Relaxed structures from a DFT study of CF4 adsorbed on fluorinated wurtzite ZnO(10-10), with 11.9 F per nm²

They can include metastable forms and reference structures, such as a clean host or a free molecule. Learned potentials proposed many of the starting structures, and made any amorphous part.

A slab (CF36O48Zn64), relaxed in r2SCAN+rVV10 with the first 72 atoms held:
149
Lattice="12.9027 0 0 0 10.3924 0 0 0 30" pbc="T T F"
F 0.228 5.084 5
F 6.679 5.086 5.002
F 0.231 10.291 5
F 6.679 10.28 5.001
F 3.348 4.795 5.56
F 9.8 4.792 5.567
F 3.35 9.99 5.565
F 9.803 9.985 5.575
Zn 5.143 0.086 6.165
Zn 11.598 0.092 6.163
Zn 5.142 5.278 6.165
Zn 11.596 5.282 6.166
Zn 1.609 5.006 6.352
Zn 8.059 5.004 6.354
Zn 1.609 10.204 6.354
Zn 8.057 10.197 6.355
O 4.894 1.881 6.752
O 11.345 1.885 6.753
O 4.891 7.072 6.755
O 11.343 7.074 6.755
F 1.657 1.815 6.924
F 8.106 1.809 6.923
F 1.655 7.01 6.924
F 8.105 7.008 6.924
Zn 6.365 2.623 7.646
Zn 12.816 2.628 7.646
O 0.067 4.546 7.565
O 6.515 4.541 7.564
Zn 6.362 7.818 7.645
Zn 12.815 7.821 7.645
O 0.065 9.74 7.562
O 6.511 9.736 7.564
Zn 3.394 2.386 7.68
Zn 9.843 2.387 7.68
Zn 3.392 7.582 7.68
Zn 9.842 7.583 7.68
F 2.96 4.326 7.984
F 9.396 4.321 7.989
F 2.952 9.521 7.987
F 9.393 9.515 7.994
Zn 0.012 5.168 9.414
Zn 6.463 5.165 9.413
Zn 0.011 10.362 9.412
Zn 6.462 10.361 9.413
O 0.015 1.943 9.505
O 6.466 1.941 9.506
O 0.015 7.141 9.506
O 6.466 7.138 9.506
O 3.229 1.921 9.574
O 9.68 1.92 9.573
O 3.228 7.118 9.574
O 9.68 7.115 9.574
Zn 3.212 5.186 9.766
Zn 9.664 5.185 9.766
Zn 3.213 10.382 9.767
Zn 9.664 10.382 9.767
Zn 1.595 2.583 10.441
Zn 4.875 2.57 10.447
Zn 8.046 2.583 10.441
Zn 11.327 2.569 10.447
Zn 1.595 7.781 10.441
Zn 4.876 7.765 10.447
Zn 8.047 7.78 10.441
Zn 11.326 7.766 10.447
O 1.552 4.545 10.519
O 4.884 4.542 10.481
O 8.002 4.544 10.52
O 11.336 4.541 10.481
O 1.551 9.742 10.519
O 4.884 9.737 10.481
O 8.002 9.741 10.52
O 11.336 9.738 10.481
O 1.549 1.964 12.309
O 4.892 1.953 12.343
O 8.001 1.96 12.31
O 11.344 1.954 12.343
Zn 4.902 5.177 12.346
Zn 11.36 5.178 12.344
O 1.55 7.16 12.31
O 4.894 7.152 12.346
O 8.001 7.156 12.311
O 11.346 7.153 12.344
Zn 4.906 10.37 12.348
Zn 11.354 10.371 12.348
Zn 1.567 0.001 12.374
Zn 1.568 5.197 12.374
Zn 8.02 5.192 12.376
Zn 8.019 10.389 12.377
Zn 3.216 2.603 13.049
Zn 3.216 7.8 13.049
Zn 9.666 2.602 13.05
Zn 9.667 7.794 13.053
O 3.233 4.54 13.208
O 9.692 4.54 13.2
O 3.232 9.738 13.206
O 9.686 9.732 13.209
O 6.456 4.549 13.33
O 0.01 4.552 13.338
O 0.009 9.749 13.337
O 6.46 9.741 13.336
Zn 0.015 2.581 13.423
Zn 6.466 2.579 13.425
Zn 0.017 7.779 13.424
Zn 6.469 7.771 13.432
F 9.415 1.74 14.83
F 2.954 1.75 14.832
F 2.963 6.946 14.833
F 9.414 6.941 14.837
Zn 3.394 4.999 15.102
Zn 9.861 4.997 15.094
Zn 3.389 10.197 15.1
Zn 9.848 10.185 15.104
Zn 6.358 0.032 15.192
Zn 12.812 0.045 15.191
Zn 6.363 5.232 15.188
Zn 12.815 5.239 15.193
O 6.513 1.949 15.272
O 0.067 1.962 15.273
O 6.523 7.148 15.286
O 0.07 7.156 15.272
F 8.119 4.382 15.796
F 1.665 4.43 15.885
F 1.661 9.623 15.884
F 8.115 9.62 15.877
O 4.877 4.491 16.055
O 11.333 4.5 16.07
O 4.868 9.687 16.056
O 11.331 9.693 16.066
Zn 1.612 2.432 16.474
Zn 8.067 2.423 16.461
Zn 1.613 7.625 16.474
Zn 8.063 7.624 16.49
Zn 5.14 2.704 16.655
Zn 11.592 2.708 16.661
Zn 5.131 7.9 16.656
Zn 11.595 7.903 16.661
F 3.35 2.215 17.261
F 9.8 2.219 17.261
F 3.348 7.399 17.265
F 9.804 7.424 17.268
F 0.23 2.538 17.825
F 6.687 2.557 17.817
F 0.232 7.731 17.825
F 6.674 7.817 17.826
F 7.953 5.286 18.389
F 5.876 5.221 19.002
C 7.125 5.246 19.442
F 7.377 4.16 20.144
F 7.319 6.315 20.187

A slab (CF36O48Zn64), relaxed in r2SCAN+rVV10 with the first 72 atoms held:
149
Lattice="12.9027 0 0 0 10.3924 0 0 0 30" pbc="T T F"
F 0.228 5.084 5
F 6.679 5.086 5.002
F 0.231 10.291 5
F 6.679 10.28 5.001
F 3.348 4.795 5.56
F 9.8 4.792 5.567
F 3.35 9.99 5.565
F 9.803 9.985 5.575
Zn 5.143 0.086 6.165
Zn 11.598 0.092 6.163
Zn 5.142 5.278 6.165
Zn 11.596 5.282 6.166
Zn 1.609 5.006 6.352
Zn 8.059 5.004 6.354
Zn 1.609 10.204 6.354
Zn 8.057 10.197 6.355
O 4.894 1.881 6.752
O 11.345 1.885 6.753
O 4.891 7.072 6.755
O 11.343 7.074 6.755
F 1.657 1.815 6.924
F 8.106 1.809 6.923
F 1.655 7.01 6.924
F 8.105 7.008 6.924
Zn 6.365 2.623 7.646
Zn 12.816 2.628 7.646
O 0.067 4.546 7.565
O 6.515 4.541 7.564
Zn 6.362 7.818 7.645
Zn 12.815 7.821 7.645
O 0.065 9.74 7.562
O 6.511 9.736 7.564
Zn 3.394 2.386 7.68
Zn 9.843 2.387 7.68
Zn 3.392 7.582 7.68
Zn 9.842 7.583 7.68
F 2.96 4.326 7.984
F 9.396 4.321 7.989
F 2.952 9.521 7.987
F 9.393 9.515 7.994
Zn 0.012 5.168 9.414
Zn 6.463 5.165 9.413
Zn 0.011 10.362 9.412
Zn 6.462 10.361 9.413
O 0.015 1.943 9.505
O 6.466 1.941 9.506
O 0.015 7.141 9.506
O 6.466 7.138 9.506
O 3.229 1.921 9.574
O 9.68 1.92 9.573
O 3.228 7.118 9.574
O 9.68 7.115 9.574
Zn 3.212 5.186 9.766
Zn 9.664 5.185 9.766
Zn 3.213 10.382 9.767
Zn 9.664 10.382 9.767
Zn 1.595 2.583 10.441
Zn 4.875 2.57 10.447
Zn 8.046 2.583 10.441
Zn 11.327 2.569 10.447
Zn 1.595 7.781 10.441
Zn 4.876 7.765 10.447
Zn 8.047 7.78 10.441
Zn 11.326 7.766 10.447
O 1.552 4.545 10.519
O 4.884 4.542 10.481
O 8.002 4.544 10.52
O 11.336 4.541 10.481
O 1.551 9.742 10.519
O 4.884 9.737 10.481
O 8.002 9.741 10.52
O 11.336 9.738 10.481
O 1.55 1.964 12.309
O 4.893 1.953 12.343
O 8.001 1.961 12.31
O 11.344 1.954 12.343
Zn 4.902 5.177 12.346
Zn 11.361 5.178 12.344
O 1.551 7.16 12.31
O 4.894 7.152 12.346
O 8.001 7.156 12.311
O 11.346 7.153 12.344
Zn 4.906 10.37 12.348
Zn 11.354 10.371 12.348
Zn 1.567 0.001 12.374
Zn 1.569 5.196 12.375
Zn 8.02 5.192 12.377
Zn 8.019 10.389 12.377
Zn 3.217 2.602 13.049
Zn 3.217 7.8 13.049
Zn 9.666 2.602 13.05
Zn 9.667 7.794 13.053
O 3.233 4.54 13.209
O 9.693 4.54 13.2
O 3.233 9.738 13.206
O 9.686 9.732 13.209
O 6.456 4.549 13.33
O 0.011 4.552 13.338
O 0.009 9.749 13.337
O 6.46 9.741 13.336
Zn 0.015 2.581 13.423
Zn 6.466 2.579 13.425
Zn 0.017 7.779 13.424
Zn 6.47 7.771 13.432
F 2.955 1.75 14.831
F 9.415 1.739 14.83
F 2.963 6.946 14.833
F 9.414 6.941 14.837
Zn 3.395 4.999 15.102
Zn 9.862 4.997 15.094
Zn 3.389 10.197 15.1
Zn 9.848 10.185 15.104
Zn 6.358 0.032 15.192
Zn 12.812 0.045 15.191
Zn 6.364 5.232 15.188
Zn 12.816 5.239 15.193
O 6.513 1.949 15.272
O 0.067 1.962 15.273
O 6.523 7.148 15.286
O 0.07 7.157 15.272
F 8.12 4.381 15.793
F 1.665 4.429 15.885
F 1.661 9.623 15.884
F 8.115 9.62 15.878
O 4.878 4.492 16.056
O 11.333 4.5 16.07
O 4.868 9.687 16.057
O 11.332 9.693 16.066
Zn 1.613 2.432 16.474
Zn 8.067 2.423 16.461
Zn 1.614 7.625 16.474
Zn 8.064 7.624 16.49
Zn 5.141 2.705 16.655
Zn 11.592 2.708 16.661
Zn 5.132 7.9 16.656
Zn 11.596 7.903 16.661
F 3.351 2.216 17.261
F 9.8 2.22 17.262
F 3.349 7.399 17.266
F 9.805 7.425 17.268
F 0.231 2.538 17.825
F 6.688 2.559 17.817
F 0.233 7.731 17.825
F 6.674 7.815 17.826
F 7.961 5.285 18.378
F 5.891 5.22 19.016
C 7.145 5.246 19.442
F 7.405 4.16 20.141
F 7.348 6.315 20.183

A slab (CF36O48Zn64), relaxed in r2SCAN+rVV10 with the first 72 atoms held:
149
Lattice="12.9027 0 0 0 10.3924 0 0 0 30" pbc="T T F"
F 0.228 5.084 5
F 6.679 5.086 5.002
F 0.231 10.291 5
F 6.679 10.28 5.001
F 3.348 4.795 5.56
F 9.8 4.792 5.567
F 3.35 9.99 5.565
F 9.803 9.985 5.575
Zn 5.143 0.086 6.165
Zn 11.598 0.092 6.163
Zn 5.142 5.278 6.165
Zn 11.596 5.282 6.166
Zn 1.609 5.006 6.352
Zn 8.059 5.004 6.354
Zn 1.609 10.204 6.354
Zn 8.057 10.197 6.355
O 4.894 1.881 6.752
O 11.345 1.885 6.753
O 4.891 7.072 6.755
O 11.343 7.074 6.755
F 1.657 1.815 6.924
F 8.106 1.809 6.923
F 1.655 7.01 6.924
F 8.105 7.008 6.924
Zn 6.365 2.623 7.646
Zn 12.816 2.628 7.646
O 0.067 4.546 7.565
O 6.515 4.541 7.564
Zn 6.362 7.818 7.645
Zn 12.815 7.821 7.645
O 0.065 9.74 7.562
O 6.511 9.736 7.564
Zn 3.394 2.386 7.68
Zn 9.843 2.387 7.68
Zn 3.392 7.582 7.68
Zn 9.842 7.583 7.68
F 2.96 4.326 7.984
F 9.396 4.321 7.989
F 2.952 9.521 7.987
F 9.393 9.515 7.994
Zn 0.012 5.168 9.414
Zn 6.463 5.165 9.413
Zn 0.011 10.362 9.412
Zn 6.462 10.361 9.413
O 0.015 1.943 9.505
O 6.466 1.941 9.506
O 0.015 7.141 9.506
O 6.466 7.138 9.506
O 3.229 1.921 9.574
O 9.68 1.92 9.573
O 3.228 7.118 9.574
O 9.68 7.115 9.574
Zn 3.212 5.186 9.766
Zn 9.664 5.185 9.766
Zn 3.213 10.382 9.767
Zn 9.664 10.382 9.767
Zn 1.595 2.583 10.441
Zn 4.875 2.57 10.447
Zn 8.046 2.583 10.441
Zn 11.327 2.569 10.447
Zn 1.595 7.781 10.441
Zn 4.876 7.765 10.447
Zn 8.047 7.78 10.441
Zn 11.326 7.766 10.447
O 1.552 4.545 10.519
O 4.884 4.542 10.481
O 8.002 4.544 10.52
O 11.336 4.541 10.481
O 1.551 9.742 10.519
O 4.884 9.737 10.481
O 8.002 9.741 10.52
O 11.336 9.738 10.481
O 11.346 1.95 12.341
O 1.551 1.963 12.31
O 4.892 1.956 12.343
O 7.998 1.957 12.305
Zn 4.902 5.173 12.348
Zn 11.356 5.178 12.347
O 4.891 7.149 12.343
O 1.548 7.157 12.31
O 8.005 7.159 12.312
O 11.342 7.152 12.345
Zn 4.905 10.374 12.345
Zn 1.569 0 12.374
Zn 1.568 5.194 12.377
Zn 8.021 5.195 12.376
Zn 8.025 10.386 12.379
Zn 11.353 10.365 12.351
Zn 9.667 2.602 13.035
Zn 3.214 7.798 13.046
Zn 3.216 2.602 13.052
Zn 9.668 7.791 13.069
O 3.233 4.539 13.214
O 9.689 4.537 13.206
O 3.236 9.736 13.206
O 9.687 9.73 13.221
O 6.46 4.548 13.332
O 0.007 4.557 13.342
O 0.012 9.739 13.331
O 6.459 9.747 13.334
Zn 0.014 2.586 13.419
Zn 6.468 2.578 13.423
Zn 0.015 7.768 13.43
Zn 6.466 7.777 13.418
F 2.971 1.742 14.833
F 9.39 1.75 14.809
F 2.95 6.944 14.829
F 9.419 6.915 14.845
Zn 3.394 5 15.109
Zn 9.853 4.968 15.107
Zn 3.402 10.186 15.101
Zn 9.848 10.209 15.117
Zn 6.351 0.039 15.189
Zn 12.829 0.049 15.176
Zn 6.365 5.237 15.185
Zn 12.801 5.228 15.207
O 0.083 1.964 15.264
O 6.507 1.955 15.271
O 0.056 7.148 15.283
O 6.521 7.155 15.266
F 1.662 4.431 15.89
F 8.111 4.401 15.857
F 1.669 9.616 15.872
F 8.109 9.637 15.876
O 4.88 4.507 16.067
O 11.328 4.456 16.074
O 4.877 9.676 16.066
O 11.344 9.725 16.062
Zn 1.625 2.426 16.465
Zn 8.065 2.413 16.465
Zn 1.614 7.623 16.468
Zn 8.054 7.638 16.463
Zn 5.148 2.716 16.659
Zn 11.6 2.665 16.674
Zn 5.137 7.886 16.659
Zn 11.603 7.939 16.67
F 9.804 2.125 17.229
F 3.36 2.223 17.262
F 3.349 7.389 17.259
F 9.789 7.531 17.257
F 0.249 2.491 17.823
F 6.693 2.551 17.821
F 6.676 7.712 17.823
F 0.246 7.781 17.826
F 9.378 4.938 18.4
F 11.283 5.853 18.903
F 10.97 3.747 19.255
C 10.393 4.941 19.259
F 9.941 5.21 20.467
